Relaxed structures from a DFT study of rutile TiO2 with 1 Sn for Ti in 8 formula units; (110) film clamped to the lattice of MoO2

They can include metastable forms, forms that only their symmetry keeps from distorting, and reference structures, such as a clean host or a free molecule. Many lattices were held, and may come from another functional. Learned potentials proposed many of the starting structures, and made any amorphous part.

A crystal, started in the rutile structure (SnTi7O16), relaxed in PBEsol while clamped as a (110) film:
{"group": "Cm", "cell": {"a": 13.044, "b": 6.638, "c": 6.869, "beta": 121.74}, "sites": [["O", "2a", 0.1047, 0, 0.3123], ["O", "2a", 0.1081, 0, 0.9296], ["O", "2a", 0.1089, 0.5, 0.4273], ["O", "2a", 0.1102, 0.5, 0.8103], ["O", "2a", 0.356, 0, 0.1757], ["O", "2a", 0.3567, 0.5, 0.0568], ["O", "2a", 0.3607, 0.5, 0.6781], ["O", "2a", 0.3613, 0, 0.5641], ["O", "4b", 0.2237, 0.2972, 0.2354], ["O", "4b", 0.235, 0.1946, 0.7483], ["O", "4b", 0.4821, 0.1951, 0.9926], ["O", "4b", 0.4921, 0.2969, 0.5023], ["Sn", "2a", 0.358, 0.5, 0.365], ["Ti", "2a", 0.1035, 0.5, 0.0711], ["Ti", "2a", 0.1123, 0, 0.6656], ["Ti", "2a", 0.2328, 0.5, 0.7225], ["Ti", "2a", 0.2329, 0, 0.2726], ["Ti", "2a", 0.3592, 0, 0.9041], ["Ti", "2a", 0.4832, 0, 0.487], ["Ti", "2a", 0.4833, 0.5, 0.007]]}

A crystal, started in the rutile structure (SnTi7O16), relaxed in r2SCAN+rVV10 while clamped as a (110) film:
{"group": "Cm", "cell": {"a": 13.069, "b": 6.623, "c": 6.864, "beta": 121.68}, "sites": [["O", "2a", 0.105, 0, 0.313], ["O", "2a", 0.1079, 0, 0.9291], ["O", "2a", 0.1088, 0.5, 0.4267], ["O", "2a", 0.1101, 0.5, 0.8106], ["O", "2a", 0.3563, 0, 0.1757], ["O", "2a", 0.3569, 0.5, 0.0576], ["O", "2a", 0.3604, 0.5, 0.6774], ["O", "2a", 0.361, 0, 0.5643], ["O", "4b", 0.2245, 0.2976, 0.2357], ["O", "4b", 0.2349, 0.1948, 0.7483], ["O", "4b", 0.4822, 0.1952, 0.9926], ["O", "4b", 0.4913, 0.2974, 0.5021], ["Sn", "2a", 0.358, 0.5, 0.3651], ["Ti", "2a", 0.1038, 0.5, 0.0723], ["Ti", "2a", 0.112, 0, 0.6648], ["Ti", "2a", 0.2328, 0, 0.2726], ["Ti", "2a", 0.2329, 0.5, 0.7219], ["Ti", "2a", 0.3591, 0, 0.9029], ["Ti", "2a", 0.4832, 0.5, 0.0076], ["Ti", "2a", 0.4833, 0, 0.4872]]}

A crystal, started in the rutile structure (SnTi7O16), relaxed in LDA while clamped as a (110) film:
{"group": "Cm", "cell": {"a": 12.962, "b": 6.58, "c": 6.808, "beta": 121.67}, "sites": [["O", "2a", 0.1047, 0, 0.3144], ["O", "2a", 0.1082, 0, 0.9296], ["O", "2a", 0.1088, 0.5, 0.4251], ["O", "2a", 0.1103, 0.5, 0.8112], ["O", "2a", 0.3556, 0, 0.1748], ["O", "2a", 0.3563, 0.5, 0.057], ["O", "2a", 0.3609, 0.5, 0.6778], ["O", "2a", 0.3617, 0, 0.5668], ["O", "4b", 0.2238, 0.2964, 0.2361], ["O", "4b", 0.2349, 0.1955, 0.7474], ["O", "4b", 0.4821, 0.196, 0.9929], ["O", "4b", 0.4921, 0.2963, 0.5022], ["Sn", "2a", 0.358, 0.5, 0.365], ["Ti", "2a", 0.1037, 0.5, 0.0741], ["Ti", "2a", 0.1123, 0, 0.6633], ["Ti", "2a", 0.2326, 0.5, 0.7232], ["Ti", "2a", 0.233, 0, 0.273], ["Ti", "2a", 0.359, 0, 0.9008], ["Ti", "2a", 0.4832, 0, 0.4864], ["Ti", "2a", 0.4836, 0.5, 0.0066]]}
